Relaxed structures: amorphous SiO2/HfO2 with an oxide layer of 50% In and 50% Lu

Each slab has the added oxide between SiO2 below and HfO2 above. Learned potentials melted, quenched and relaxed it. DFT then relaxed only its middle, for up to 12 steps.

A slab (Hf24In4Lu4O108Si24), relaxed in r2SCAN:
164
Lattice="10.5 0 0 0 10.5 0 0 0 29" pbc="T T F"
O 3.771 7.743 5.238
O 9.585 5.311 5.342
O 9.933 0.17 5.516
O 9.465 2.635 5.465
O 1.26 6.575 5.515
O 5.697 9.625 5.519
O 1.648 9.165 5.616
O 7.476 1.032 5.879
Si 2.315 7.725 5.934
O 9.752 8.157 5.895
O 6.062 6.858 6.009
Si 5.131 8.196 6.025
Si 10.224 6.617 6.08
Si 9.016 1.282 6.232
O 4.958 1.707 6.215
Si 0.182 9.459 6.232
Si 6.038 0.501 6.341
Si 9.757 3.975 6.27
O 5.662 4.224 6.583
O 0.708 3.971 6.987
Si 4.71 3.021 7.153
O 3.136 3.356 7.181
Si 5.891 5.716 7.183
O 8.655 4.036 7.458
O 2.402 7.455 7.544
O 4.741 8.423 7.596
O 9.818 6.382 7.651
O 0.458 9.829 7.808
O 6.136 0.165 7.901
O 9.345 1.273 7.853
Si 1.774 3.389 8.052
O 4.539 5.926 8.075
O 7.151 5.95 8.172
Si 8.667 5.42 8.292
Si 3.788 7.325 8.351
O 1.317 1.88 8.483
Si 0.189 0.711 8.642
O 5.104 2.772 8.698
O 1.89 4.324 9.379
Si 6.275 10.407 9.494
O 9.09 5.126 9.793
O 3.538 7.762 9.88
O 7.283 9.212 9.958
Si 5.784 2.694 10.142
O 4.833 10.045 10.061
O 10.432 0.33 10.185
O 6.668 1.345 10.2
O 6.623 4.06 10.407
O 2.403 10.189 10.54
Si 3.668 9.172 10.727
Si 1.393 4.379 10.909
O 6.518 6.78 10.928
O 9.037 7.49 10.967
Si 7.518 8.111 11.147
O 0.458 3.114 11.243
Si 9.399 5.931 11.155
O 4.619 2.708 11.316
Si 1.009 10.379 11.323
O 0.498 5.664 11.353
Si 6.725 5.27 11.478
O 2.764 4.562 11.871
O 0.765 8.932 11.998
O 8.23 5.294 12.17
O 3.923 8.848 12.259
Si 4.173 3.821 12.391
O 0.965 0.985 12.513
O 5.483 4.888 12.543
O 7.331 8.685 12.615
Si 0.145 2.396 12.697
O 9.171 2.242 13.279
Si 0.643 8.464 13.532
O 0.434 6.875 13.643
O 0.978 3.391 13.733
O 3.868 3.385 13.906
In 1.891 5.473 13.931
Lu 3.993 8.527 14.246
O 9.914 9.347 14.196
O 3.69 6.404 14.366
In 7.985 8.565 14.543
O 1.85 8.883 14.592
Lu 5.411 5.096 14.977
O 5.952 8.15 15.145
Lu 8.084 2.196 15.158
O 6.033 2.939 15.218
O 4.555 0.015 15.545
Hf 4.279 1.979 15.559
Hf 0.703 3.091 15.744
O 9.389 4.089 15.721
O 7.513 10.499 15.677
O 2.272 1.742 15.835
O 1.697 4.863 15.934
O 9.294 7.541 15.987
O 9.901 1.466 16.053
O 7.079 5.727 16.133
In 0.264 9.127 16.146
Hf 6.071 9.56 16.62
Hf 9.072 5.723 16.817
O 4.567 5.209 16.884
Lu 2.633 6.156 17.415
O 1.273 7.852 17.468
O 4.187 2.273 17.561
O 7.89 2.611 17.622
O 4.392 7.697 17.649
O 7.223 8.072 17.57
O 0.788 2.648 17.857
Hf 6.05 6.285 17.855
O 0.461 10.336 17.904
In 2.342 1.146 17.956
Hf 9.466 1.439 18.048
O 0.099 5.293 18.219
O 7.968 5.471 18.515
O 5.662 10.006 18.572
O 8.455 0.014 18.907
O 2.72 4.784 19.041
O 2.692 10.014 19.131
O 5.733 4.809 19.24
Hf 0.979 8.718 19.236
Hf 4.285 3.418 19.263
Hf 7.519 3.638 19.308
Hf 4.294 8.793 19.339
Hf 0.911 3.953 19.372
Hf 7.769 8.787 19.35
O 9.573 7.947 19.725
O 2.502 2.36 19.824
O 9.494 2.702 19.757
O 2.525 7.556 19.822
O 6.018 7.597 19.84
O 5.995 2.383 19.854
O 0.757 3.596 21.457
O 4.263 3.595 21.451
O 7.761 3.596 21.454
O 0.762 8.847 21.467
O 4.264 8.848 21.467
O 7.766 8.85 21.469
O 0.762 1.069 21.655
O 4.262 1.068 21.654
O 7.762 1.069 21.662
O 0.764 6.321 21.655
O 4.263 6.321 21.65
O 7.763 6.323 21.656
Hf 2.512 2.185 21.937
Hf 6.012 2.184 21.939
Hf 9.511 2.187 21.943
Hf 2.514 7.438 21.948
Hf 6.013 7.439 21.947
Hf 9.513 7.439 21.949
Hf 0.762 4.849 23.041
Hf 4.262 4.848 23.036
Hf 7.761 4.848 23.039
Hf 0.762 10.103 23.05
Hf 4.261 10.102 23.051
Hf 7.762 10.101 23.054
O 2.513 3.556 23.407
O 6.011 3.554 23.408
O 9.508 3.556 23.414
O 2.512 8.809 23.421
O 6.014 8.806 23.423
O 9.515 8.808 23.424
O 6.009 0.749 23.475
O 2.512 0.752 23.472
O 9.513 0.751 23.476
O 2.514 5.997 23.469
O 6.01 5.995 23.468
O 9.512 5.996 23.469

A slab (Hf24In4Lu4O108Si24), relaxed in r2SCAN:
164
Lattice="10.5 0 0 0 10.5 0 0 0 29" pbc="T T F"
O 0.125 0.099 5.185
O 0.422 7.996 5.243
O 2.744 9.601 5.392
O 8.546 9.056 5.489
O 8.246 1.367 5.61
Si 1.164 9.407 5.651
O 7.656 3.997 5.794
O 8.871 6.288 5.752
Si 9.131 0.048 5.892
Si 9.46 7.758 5.973
O 4.395 0.877 6.342
O 6.388 6.367 6.329
O 4.925 8.612 6.407
Si 7.702 5.45 6.528
Si 7.792 2.586 6.599
Si 3.871 9.848 6.577
O 3.899 6.18 7.049
Si 5.206 7.167 7.09
O 3.931 3.467 7.153
O 6.352 2.299 7.253
O 1.158 9.436 7.262
Si 4.771 2.083 7.385
O 9.299 10.493 7.521
O 9.624 7.905 7.608
O 8.867 2.793 7.81
Si 3.706 4.853 7.985
O 7.91 5.144 8.134
Si 10.282 9.322 8.069
O 3.472 9.816 8.165
O 2.251 5.004 8.684
O 5.641 7.363 8.655
O 4.45 1.598 8.898
Si 8.786 3.986 8.921
O 4.901 4.907 9.135
O 10.244 4.541 9.184
Si 3.764 0.225 9.475
O 0.026 9.706 9.649
Si 1.144 4.96 9.829
Si 5.435 6.284 9.811
O 2.296 0.544 10.116
O 8.021 3.477 10.248
O 1.165 6.451 10.377
O 4.645 10.032 10.595
Si 0.904 0.05 10.73
O 6.796 6.031 10.678
O 1.512 3.772 10.898
O 4.285 6.798 10.879
O 0.307 1.406 11.444
In 6.605 3.89 11.594
O 9.206 6.784 11.844
O 1.12 9.399 11.94
Si 0.833 2.857 12.04
Si 7.636 6.738 11.988
O 4.685 4.421 12.08
In 0.648 6.943 12.209
O 6.957 8.151 12.201
Lu 4.973 8.781 12.191
Si 4 5.86 12.266
O 10.149 3.752 12.728
O 2.465 5.979 12.846
O 7.424 5.42 13.024
O 1.917 2.613 13.221
O 7.332 2.762 13.25
O 4.705 6.87 13.324
Si 1.516 9.466 13.546
O 3.142 9.276 13.662
Hf 8.896 4.409 14.04
O 5.565 9.829 14.014
O 0.941 7.99 14.106
O 0.859 0.153 14.319
O 7.847 0.363 14.712
Si 7.472 2.006 14.669
Si 2.548 2.65 14.695
Lu 3.062 7.061 14.765
O 3.63 1.451 14.87
O 3.5 3.983 14.902
O 9.698 5.916 14.944
Si 6.828 9.581 14.98
O 7.169 7.972 15.115
O 8.893 2.641 15.21
Hf 4.147 10.244 15.523
O 6.237 2.498 15.606
O 4.929 6.341 15.802
Lu 10.247 0.801 15.941
O 1.497 2.389 15.918
Hf 5.173 4.207 15.884
O 7.117 5.317 16.103
O 1.778 6.096 16.149
Si 6.452 6.852 16.101
Hf 10.449 7.362 16.096
O 2.875 8.89 16.165
O 9.562 9.183 16.338
O 6.095 9.928 16.409
O 4.263 4.224 17.616
O 6.568 7.439 17.608
O 1.121 0.266 17.711
O 3.832 0.388 17.708
O 9.262 6.851 17.71
O 9.009 0.96 17.834
In 2.365 2.043 17.909
O 1.114 7.65 17.872
Lu 7.728 9.466 17.979
O 9.193 3.523 18.085
Hf 2.401 5.811 18.064
O 3.712 7.426 18.134
O 1.672 3.938 18.197
In 7.923 5.294 18.208
Hf 2.455 9.164 18.231
Si 8.05 2.199 18.588
O 6.823 3.376 18.555
O 6.824 0.982 18.761
Hf 5.213 7.392 19.425
Hf 5.059 0.343 19.456
Hf 10.395 0.376 19.465
Hf 0.096 3.921 19.52
Hf 5.082 4.04 19.495
O 6.291 5.699 19.531
Hf 10.281 7.421 19.463
O 6.192 9.128 19.487
O 1.052 5.81 19.602
O 0.992 2.05 19.689
O 4.073 2.195 19.799
O 1.029 9.204 19.767
O 8.989 9.165 19.76
O 3.76 5.569 19.904
O 3.706 9.278 19.905
O 8.88 2.079 20.026
O 9.089 5.625 19.989
O 4.92 0.405 21.579
O 10.173 0.406 21.59
O 4.92 3.912 21.584
O 10.172 3.909 21.591
O 4.92 7.405 21.581
O 10.173 7.403 21.59
O 2.393 0.405 21.777
O 7.645 0.406 21.78
O 2.391 3.909 21.771
O 7.646 3.907 21.781
O 2.39 7.402 21.777
O 7.644 7.406 21.783
Hf 3.51 2.158 22.058
Hf 8.763 2.156 22.071
Hf 3.511 5.656 22.063
Hf 8.762 5.658 22.075
Hf 3.508 9.154 22.061
Hf 8.761 9.156 22.073
Hf 0.928 0.404 23.172
Hf 6.171 0.405 23.165
Hf 0.928 3.905 23.172
Hf 6.174 3.906 23.168
Hf 0.926 7.403 23.175
Hf 6.17 7.406 23.169
O 4.878 2.157 23.533
O 10.132 2.156 23.545
O 4.876 5.665 23.542
O 4.877 9.157 23.534
O 10.133 9.157 23.544
O 2.075 2.158 23.588
O 7.319 2.156 23.592
O 2.075 5.651 23.595
O 7.318 5.654 23.596
O 10.13 5.662 23.551
O 2.076 9.153 23.594
O 7.319 9.156 23.596

A slab (Hf24In4Lu4O108Si24), relaxed in r2SCAN:
164
Lattice="10.5 0 0 0 10.5 0 0 0 29" pbc="T T F"
O 7.008 1.477 5.243
O 7.602 4.289 5.276
O 7.91 9.407 5.328
O 3.692 1.853 5.443
O 3.615 4.779 5.544
O 8.846 6.849 5.501
O 2.352 7.379 5.619
O 5.194 10.15 5.647
O 0.074 8.82 5.851
O 2.514 9.981 5.945
Si 6.789 10.482 5.887
Si 7.038 2.917 6.013
Si 7.943 5.652 6.148
Si 9.007 8.393 6.054
Si 3.836 0.393 6.197
Si 3.943 3.288 6.198
Si 1.629 8.667 6.34
Si 2.973 6.073 6.366
O 6.534 6.389 6.461
O 5.534 3.272 6.553
O 1.665 5.462 7.117
O 8.116 2.613 7.179
O 2.869 3.189 7.427
O 4.109 6.675 7.372
O 8.678 5.124 7.512
O 6.96 10.434 7.508
O 0.127 3.354 7.731
O 8.649 8.45 7.652
O 3.984 0.674 7.803
Si 5.672 6.67 7.792
Si 1.584 4.051 7.895
Si 9.042 3.619 8.027
O 1.655 8.47 7.966
Si 7.398 9.168 8.428
O 6.181 8.06 8.488
O 5.913 5.393 8.76
Si 3.696 0.341 9.353
O 1.757 4.421 9.475
Si 1.993 8.414 9.513
O 8.693 3.406 9.553
O 2.366 1.192 9.722
O 3.349 9.286 9.687
O 7.799 9.677 9.899
O 2.202 6.921 10.064
O 4.949 0.732 10.328
O 0.715 9.014 10.311
Si 6.156 5.218 10.404
Si 1.364 5.61 10.494
O 10.242 5.882 10.478
O 0.313 2.48 10.727
O 7.634 5.96 10.688
Si 9.242 2.732 10.88
O 6.256 3.704 10.947
Si 1.655 1.644 11.086
O 8.474 1.394 11.27
Si 8.095 10.324 11.339
Si 8.98 5.617 11.467
O 5.069 5.824 11.455
Si 0.469 9.47 11.844
Si 5.194 0.519 11.918
O 1.151 0.412 11.992
O 2.639 2.541 11.976
O 9.059 3.963 11.966
O 1.671 5.232 12.027
O 9.333 9.552 12.056
O 6.716 10.318 12.238
O 4.093 10.014 12.527
Lu 5.219 4.124 12.755
O 5.33 1.838 12.863
O 9.117 6.283 12.932
O 1.209 8.528 12.923
Hf 1.716 3.729 13.281
O 0.158 2.317 13.717
Hf 3.603 8.54 13.797
O 6.899 4.843 13.995
O 5.36 7.911 14.134
Lu 8.918 3.902 14.185
Lu 0.247 7.062 14.204
O 3.32 4.168 14.307
O 0.458 4.848 14.54
In 7.097 6.829 14.502
O 2.564 7.043 14.548
Lu 6.453 1.083 14.565
O 2.146 1.144 14.894
O 7.974 2.26 14.91
Si 0.487 1.338 14.976
O 8.861 7.893 15.033
O 10.262 10.405 15.208
O 3.874 9.791 15.5
O 7.028 9.882 15.736
O 4.722 1.772 15.844
In 2.346 5.396 15.771
Si 3.381 0.807 15.86
O 0.267 2.28 16.26
Hf 8.88 9.452 16.319
O 0.741 6.667 16.404
O 6.338 6.882 16.534
In 5.465 8.777 16.666
O 3.032 1.048 17.444
O 3.403 4.554 17.446
O 3.856 7.747 17.637
O 8.84 0.75 17.652
O 8.812 4.477 17.655
O 9.11 7.892 17.736
Hf 4.65 2.566 17.855
In 5.032 5.979 17.911
Hf 9.928 2.601 17.976
Hf 10.226 6.08 17.962
O 5.974 4.031 18.142
O 0.754 4.247 18.123
O 6.672 9.301 18.413
O 5.856 1.35 18.645
O 1.338 9.439 18.711
Hf 7.606 0.613 19.21
O 1.251 6.42 19.226
Hf 2.611 7.998 19.212
Hf 2.191 0.606 19.275
O 0.716 1.897 19.265
Hf 2.327 4.546 19.291
Hf 7.584 4.531 19.259
Hf 7.787 7.887 19.277
O 6.508 6.295 19.355
O 8.473 2.601 19.619
O 3.479 2.718 19.566
O 3.687 6.032 19.753
O 8.984 6.076 19.75
O 3.643 9.654 19.839
O 8.772 9.577 19.884
O 7.679 0.841 21.41
O 2.429 0.858 21.41
O 7.679 4.342 21.404
O 2.429 4.352 21.403
O 7.679 7.844 21.408
O 2.429 7.86 21.407
O 4.958 0.849 21.603
O 10.208 0.851 21.606
O 4.958 4.349 21.599
O 10.208 4.349 21.605
O 4.958 7.852 21.601
O 10.206 7.854 21.607
Hf 3.843 2.599 21.889
Hf 9.094 2.598 21.891
Hf 3.846 6.101 21.885
Hf 9.096 6.098 21.89
Hf 3.842 9.601 21.892
Hf 9.092 9.601 21.894
Hf 6.428 0.844 22.994
Hf 1.179 0.854 22.997
Hf 6.431 4.344 22.989
Hf 1.184 4.351 22.992
Hf 6.429 7.844 22.992
Hf 1.181 7.854 22.994
O 0.033 2.603 23.422
O 2.476 2.607 23.365
O 5.282 2.597 23.416
O 7.723 2.592 23.362
O 0.038 6.103 23.416
O 2.479 6.104 23.358
O 5.285 6.098 23.413
O 7.728 6.088 23.363
O 0.031 9.606 23.423
O 2.474 9.605 23.367
O 5.281 9.597 23.42
O 7.723 9.589 23.368

A slab (Hf24In4Lu4O108Si24), relaxed in r2SCAN:
164
Lattice="10.5 0 0 0 10.5 0 0 0 29" pbc="T T F"
O 0.666 5.363 5.178
O 9.705 2.914 5.26
O 2.442 7.147 5.548
O 4.953 0.424 5.619
O 10.183 0.298 5.687
O 7.594 1.298 5.698
O 0.193 8.203 5.784
O 2.316 9.972 5.785
Si 9.18 1.547 6.037
Si 10.303 4.247 5.993
O 4.221 5.457 6.026
Si 0.956 6.766 6.001
O 5.508 2.968 6.154
O 4.506 8.368 6.246
Si 0.749 9.684 6.25
Si 6.073 1.426 6.301
O 6.653 5.391 6.291
Si 3.874 9.891 6.321
O 9.153 5.271 6.452
Si 3.725 6.947 6.484
Si 5.353 4.503 6.671
O 0.578 3.699 7.315
Si 7.882 5.614 7.297
O 9.308 1.839 7.635
O 0.909 6.389 7.6
O 6.154 0.969 7.866
O 7.91 7.113 7.947
O 0.769 9.697 7.883
O 3.804 10.355 7.885
O 3.369 6.848 8.08
O 5.13 4.514 8.292
Si 10.492 2.656 8.41
O 7.689 4.542 8.518
Si 4.909 0.551 8.835
O 1.204 1.643 8.788
Si 2.011 6.292 8.786
Si 0.965 0.09 9.223
Si 6.322 4.673 9.359
O 2.196 4.765 9.369
Si 8.001 6.97 9.606
O 9.821 3.365 9.668
O 4.287 1.743 9.764
O 5.59 10.065 9.918
O 9.3 6.03 10.014
O 2.213 10.001 10.045
O 6.607 6.147 10.101
O 1.605 7.122 10.15
O 8.191 8.377 10.264
O 10.226 0.193 10.369
O 6.204 3.553 10.429
Si 9.652 4.609 10.675
Si 2.16 4.407 10.962
Lu 7.217 9.887 11.123
Si 4.034 1.948 11.37
O 2.758 2.99 11.366
O 0.6 4.603 11.454
Si 2.607 9.833 11.606
Si 2.121 7.022 11.719
O 8.543 4.282 11.833
O 2.985 5.601 11.754
O 3.083 8.324 11.935
O 3.622 0.497 12.015
Si 10.497 0.512 11.966
Lu 6.202 4.231 12.328
O 0.167 2.022 12.416
O 1.222 10.069 12.441
O 5.1 2.5 12.452
O 6.692 8.882 12.79
O 9.179 0.017 12.876
O 1.046 6.892 12.926
In 9.565 3.448 13.412
O 5.554 5.761 13.951
O 7.45 3.908 14.197
Si 9.333 0.359 14.515
Hf 7.296 8.354 14.495
O 0.528 4.106 14.697
O 7.992 6.469 14.702
Si 6.872 5.335 14.82
Hf 1.209 6.098 14.802
O 8.906 1.905 14.854
O 0.348 0.294 15.104
O 2.488 7.826 15.104
O 8.388 9.834 15.283
In 4.341 6.928 15.525
O 5.736 8.357 15.546
Lu 1.185 2.32 15.847
O 2.847 5.421 15.816
O 2.883 0.63 15.898
In 1.739 9.443 15.971
Lu 7.245 2.644 16.15
O 6.345 4.783 16.233
O 0.039 6.591 16.207
O 5.478 1.399 16.591
O 3.07 2.948 16.59
Si 3.847 1.524 16.844
O 8.056 1.252 17.696
O 0.578 1.541 17.736
O 4.614 6.423 17.666
O 8.054 3.836 17.824
O 0.948 4.182 17.784
Hf 2.963 4.901 17.757
In 9.724 5.46 17.758
O 0.724 9.198 17.764
O 7.897 6.498 17.86
O 4.701 9.196 17.862
O 7.994 9.267 18.03
O 4.721 3.948 18.131
Hf 6.271 10.362 18.181
Hf 9.694 0.034 18.297
Hf 6.319 5.311 18.282
O 3.737 1.236 18.453
O 2.443 6.606 18.903
Hf 4.428 7.913 19.291
Hf 0.781 2.805 19.37
O 9.918 6.791 19.383
Hf 8.025 7.801 19.427
Hf 1.066 7.993 19.424
O 6.278 1.417 19.516
Hf 8.038 2.582 19.451
Hf 4.623 2.615 19.564
O 6.184 6.75 19.694
O 9.694 1.399 19.787
O 2.698 3.627 19.782
O 6.395 3.947 19.941
O 9.722 3.942 19.888
O 6.233 9.242 19.913
O 9.768 9.257 19.92
O 2.777 9.031 19.966
O 1.001 2.755 21.581
O 4.504 2.753 21.577
O 8.002 2.757 21.576
O 1.01 8.006 21.563
O 4.504 8.004 21.574
O 8.003 8.006 21.567
O 1.007 0.035 21.76
O 4.508 0.031 21.773
O 8.005 0.034 21.767
O 1.009 5.28 21.766
O 4.507 5.28 21.767
O 8.007 5.284 21.765
Hf 9.756 9.421 22.046
Hf 2.757 4.165 22.06
Hf 6.257 4.167 22.056
Hf 9.755 4.168 22.061
Hf 2.756 9.417 22.052
Hf 6.257 9.418 22.058
Hf 1.009 6.757 23.15
Hf 1.006 1.5 23.161
Hf 4.507 1.503 23.162
Hf 8.007 1.505 23.16
Hf 4.508 6.751 23.157
Hf 8.008 6.756 23.152
O 2.756 2.797 23.536
O 6.254 2.797 23.531
O 9.75 2.801 23.538
O 2.751 8.049 23.527
O 6.26 8.046 23.529
O 9.758 8.052 23.517
O 2.753 0.355 23.581
O 6.259 0.355 23.588
O 9.759 0.357 23.578
O 2.759 5.607 23.582
O 6.258 5.605 23.58
O 9.758 5.612 23.58

A slab (Hf24In4Lu4O108Si24), relaxed in r2SCAN:
164
Lattice="10.5 0 0 0 10.5 0 0 0 29" pbc="T T F"
O 9.567 7.525 5.078
O 6.724 8.22 5.057
O 1.742 6.793 5.534
O 4.538 7.1 5.578
Si 8.147 7.855 5.846
Si 5.357 8.448 5.995
Si 0.199 6.823 6.057
O 7.968 3.675 6.227
O 10.166 5.298 6.306
Si 3.17 6.574 6.306
O 4.016 9.436 6.338
O 6.979 1.038 6.519
O 5.403 3.307 6.507
O 3.407 5.007 6.558
O 8.493 9.266 6.628
O 7.877 6.436 6.691
Si 6.842 2.643 6.855
Si 8.683 5.002 6.912
Si 7.304 10.127 7.34
O 6.141 8.973 7.352
Si 4.506 4.257 7.474
O 0.11 7.643 7.458
O 3.148 7.397 7.711
Si 3.329 9.028 7.786
O 1.824 9.548 8.035
O 5.345 5.358 8.387
O 6.963 2.756 8.465
O 3.683 3.305 8.485
O 8.854 4.557 8.486
Si 0.592 8.653 8.622
O 7.638 0.006 8.867
O 9.391 1.949 9.112
O 4.172 9.455 9.102
O 10.077 9.801 9.106
Si 8.363 3.201 9.191
Si 9.022 0.4 9.585
O 0.912 7.653 9.839
Si 5.123 5.834 9.962
Si 3.193 3.525 10.079
O 4.891 7.391 10.24
O 3.796 5.006 10.446
O 1.63 3.653 10.603
Si 4.837 9.141 10.578
O 8.267 3.537 10.728
O 8.888 7.817 10.827
O 5.304 0.245 10.947
O 3.74 2.305 10.976
O 6.342 5.347 10.954
Si 10.366 7.187 11.002
O 8.663 0.003 11.13
O 10.487 5.594 11.131
O 6.504 8.688 11.492
Si 7.072 4.058 11.66
O 3.59 9.022 11.67
Si 8.128 9.046 11.656
Si 5.008 1.619 11.76
O 6.112 2.786 11.771
Si 0.87 4.421 11.844
In 2.644 7.313 12.306
O 0.596 7.824 12.282
O 10.384 3.624 12.815
O 2.072 5.15 12.785
O 7.802 4.545 13.005
O 4.298 6.212 13.11
In 6.029 7.465 13.179
O 8.437 8.862 13.223
O 4.69 1.268 13.322
Lu 3.21 10.219 13.575
O 0.981 0.205 13.765
Si 9.019 3.661 13.795
O 8.494 2.173 14.018
Si 3.362 5.108 13.951
In 10.401 8.925 13.959
O 2.271 8.337 14.111
O 4.916 8.98 14.121
O 4.021 3.726 14.258
O 9.251 4.54 15.121
O 6.72 7.126 15.06
O 10.427 7.216 15.18
O 2.797 5.804 15.288
Si 1.122 0.632 15.39
O 2.761 0.904 15.404
In 4.728 2.189 15.411
Hf 1.868 7.458 15.85
O 0.036 1.663 15.904
Lu 8.623 6.397 15.881
Lu 8.366 1.403 15.955
Hf 5.459 8.619 15.991
O 0.605 9.639 16.046
O 6.678 2.824 16.173
O 6.888 9.952 16.29
O 3.482 8.594 16.719
O 4.566 2.103 17.517
O 5.964 7.507 17.611
O 1.229 7.607 17.72
O 8.795 7.92 17.733
O 8.824 2.665 17.79
O 8.641 5.235 17.763
O 1.627 2.55 17.929
Hf 6.999 3.849 17.916
O 5.276 4.933 17.9
O 1.617 5.112 17.909
O 8.822 10.498 17.935
O 5.026 9.904 18.113
Hf 0.042 3.773 18.227
Lu 3.388 3.84 18.226
Hf 0.013 9.172 18.199
O 1.977 10.075 18.204
Hf 7.166 9.165 18.302
Si 3.466 9.261 18.377
O 3.499 7.798 19.184
Hf 5.092 1.216 19.325
O 6.812 2.418 19.306
Hf 5.342 6.448 19.314
Hf 1.688 6.51 19.38
Hf 8.735 6.564 19.433
Hf 1.768 1.261 19.463
Hf 8.725 1.363 19.451
O 10.433 7.755 19.745
O 3.491 2.397 19.818
O 10.447 2.482 19.766
O 7.018 5.176 19.806
O 10.425 5.163 19.813
O 7.065 7.741 19.78
O 7.007 10.493 19.846
O 10.481 10.472 19.836
O 3.486 5.332 19.853
O 3.518 10.342 19.891
O 1.726 1.085 21.535
O 5.237 1.086 21.532
O 8.731 1.092 21.532
O 1.734 6.335 21.527
O 5.229 6.337 21.529
O 8.73 6.34 21.526
O 1.732 3.805 21.723
O 5.23 3.807 21.719
O 8.731 3.812 21.727
O 1.729 9.057 21.724
O 5.23 9.059 21.728
O 8.729 9.062 21.723
Hf 3.481 4.923 22.01
Hf 6.98 4.926 22.009
Hf 10.482 4.924 22.009
Hf 3.48 10.171 22.015
Hf 6.98 10.178 22.017
Hf 10.479 10.177 22.016
Hf 1.73 2.338 23.117
Hf 5.231 2.34 23.114
Hf 8.73 2.339 23.118
Hf 1.729 7.585 23.113
Hf 5.229 7.586 23.116
Hf 8.729 7.59 23.111
O 3.482 1.043 23.484
O 6.984 1.045 23.492
O 10.477 1.044 23.492
O 3.481 3.485 23.54
O 6.978 3.488 23.538
O 10.481 3.487 23.541
O 3.48 6.291 23.485
O 6.979 6.294 23.484
O 10.482 6.293 23.481
O 3.477 8.733 23.543
O 6.98 8.736 23.541
O 10.478 8.735 23.54

A slab (Hf24In4Lu4O108Si24), relaxed in r2SCAN:
164
Lattice="10.5 0 0 0 10.5 0 0 0 29" pbc="T T F"
O 8.241 4.316 5.333
O 5.349 4.508 5.465
O 0.232 5.026 5.452
O 10.277 2.437 5.854
O 2.716 5.594 5.866
O 0.695 7.567 5.922
Si 9.689 3.949 6.038
Si 6.854 4.629 6.147
O 0.072 10.287 6.101
O 8.18 1.117 6.295
Si 1.188 6.043 6.27
O 2.595 9.152 6.281
Si 3.985 4.705 6.391
O 5.634 1.477 6.514
O 3.477 3.138 6.629
Si 0.996 9.025 6.589
Si 9.772 1.103 6.653
O 6.851 6.189 6.657
O 5.046 8.304 7.094
Si 7.044 1.832 7.209
Si 4.295 1.884 7.327
O 6.988 3.467 7.299
Si 3.743 9.258 7.43
O 3.729 0.395 7.644
O 4.532 5.652 7.641
Si 5.669 6.847 7.597
O 9.613 4.097 7.665
O 0.929 5.877 7.881
O 0.747 9.041 8.2
O 9.845 1.242 8.304
O 7.288 1.22 8.705
O 4.702 2.615 8.711
Si 10.188 5.199 8.704
O 3.22 8.6 8.823
O 8.946 6.193 8.988
O 6.398 7.083 9.022
Si 1.724 8.797 9.425
Si 8.73 1.291 9.487
O 2.618 3.877 9.715
Si 7.682 6.59 9.938
Si 4.041 3.177 10.039
O 0.23 4.702 10.149
O 1.128 7.524 10.214
O 8.87 2.614 10.43
O 1.748 10.07 10.441
O 8.944 0.006 10.454
O 5 4.347 10.531
Si 1.602 4.331 10.887
O 7.302 5.309 10.859
O 8.078 7.705 11.033
O 3.799 2.073 11.218
Si 6.194 4.426 11.606
O 2.232 5.689 11.672
Si 1.29 7.067 11.756
O 1.485 3.082 11.924
Si 8.503 2.805 12.04
O 6.841 2.986 12.005
Si 1.598 9.86 12.033
Si 9.069 10.413 12.073
O 2.251 8.343 12.351
Si 2.741 2.159 12.464
O 5.852 7.819 12.451
Si 7.45 8.012 12.526
O 0.043 9.796 12.479
O 10.499 6.834 12.591
O 8.976 1.386 12.693
O 7.858 9.596 12.732
O 2.28 0.602 12.824
O 5.446 4.98 12.931
O 9.074 3.922 13.003
Lu 4.211 6.717 12.969
O 3.376 2.851 13.752
O 8.09 7.292 13.839
In 10.436 6.987 14.62
Lu 5.464 3.529 14.693
O 2.091 6.651 14.694
O 7.187 2.123 14.87
O 4.628 7.028 14.954
Lu 8.638 3.746 15.094
O 3.007 9.061 15.332
O 6.937 4.908 15.4
In 6.322 0.438 15.479
In 1.394 10.245 15.508
Lu 6.917 7.024 15.6
Si 3.167 7.457 15.583
O 0.952 1.746 15.713
O 9.93 5.338 15.74
O 10.367 8.799 15.662
In 2.645 2.995 15.798
O 4.615 1.759 15.908
O 4.043 4.619 15.879
O 6.009 8.997 15.879
O 3.313 7.268 17.242
O 8.828 3.349 17.42
O 8.495 7.174 17.381
O 0.845 3.579 17.534
O 8.891 0.075 17.56
O 6.167 0.192 17.631
O 6.005 3.428 17.616
O 5.825 6.897 17.588
O 0.675 6.983 17.61
O 0.887 10.402 17.58
O 3.638 10.473 17.713
Hf 10.236 1.723 17.819
O 3.429 3.275 17.799
Hf 4.826 5.07 17.764
Hf 10.147 5.237 17.784
Hf 10.071 8.724 17.815
Hf 4.981 8.875 17.764
Hf 4.863 1.737 18.053
Hf 7.583 0.054 19.124
Hf 7.5 3.482 19.071
Hf 2.179 7.034 19.083
Hf 7.39 6.969 19.094
Hf 2.105 3.526 19.229
O 6.372 8.79 19.228
Hf 2.271 10.421 19.164
O 1.105 1.719 19.297
O 6.368 5.195 19.307
O 1.077 5.282 19.38
O 3.621 5.314 19.413
O 8.879 5.264 19.429
O 1.067 8.723 19.358
O 6.413 1.776 19.481
O 8.967 1.772 19.527
O 3.646 8.643 19.522
O 8.877 8.731 19.532
O 3.615 1.663 19.672
O 2.521 3.49 21.23
O 7.771 3.483 21.231
O 2.52 6.985 21.23
O 7.77 6.987 21.23
O 2.519 10.483 21.229
O 7.769 10.486 21.231
O 5.049 3.485 21.428
O 10.301 3.484 21.426
O 5.049 6.986 21.425
O 10.299 6.98 21.427
O 5.05 10.486 21.427
O 10.297 10.483 21.427
Hf 3.937 1.734 21.711
Hf 9.186 1.735 21.713
Hf 3.935 5.235 21.713
Hf 9.185 5.232 21.713
Hf 3.935 8.736 21.712
Hf 9.184 8.732 21.712
Hf 1.273 3.484 22.816
Hf 6.523 3.484 22.817
Hf 1.273 6.982 22.817
Hf 6.521 6.985 22.815
Hf 1.272 10.482 22.814
Hf 6.523 10.485 22.818
O 0.128 1.734 23.239
O 2.569 1.736 23.182
O 5.377 1.734 23.242
O 7.82 1.738 23.188
O 0.126 5.232 23.243
O 2.569 5.237 23.189
O 5.376 5.236 23.24
O 7.817 5.235 23.185
O 0.128 8.732 23.237
O 2.57 8.734 23.187
O 5.378 8.737 23.239
O 7.821 8.735 23.189
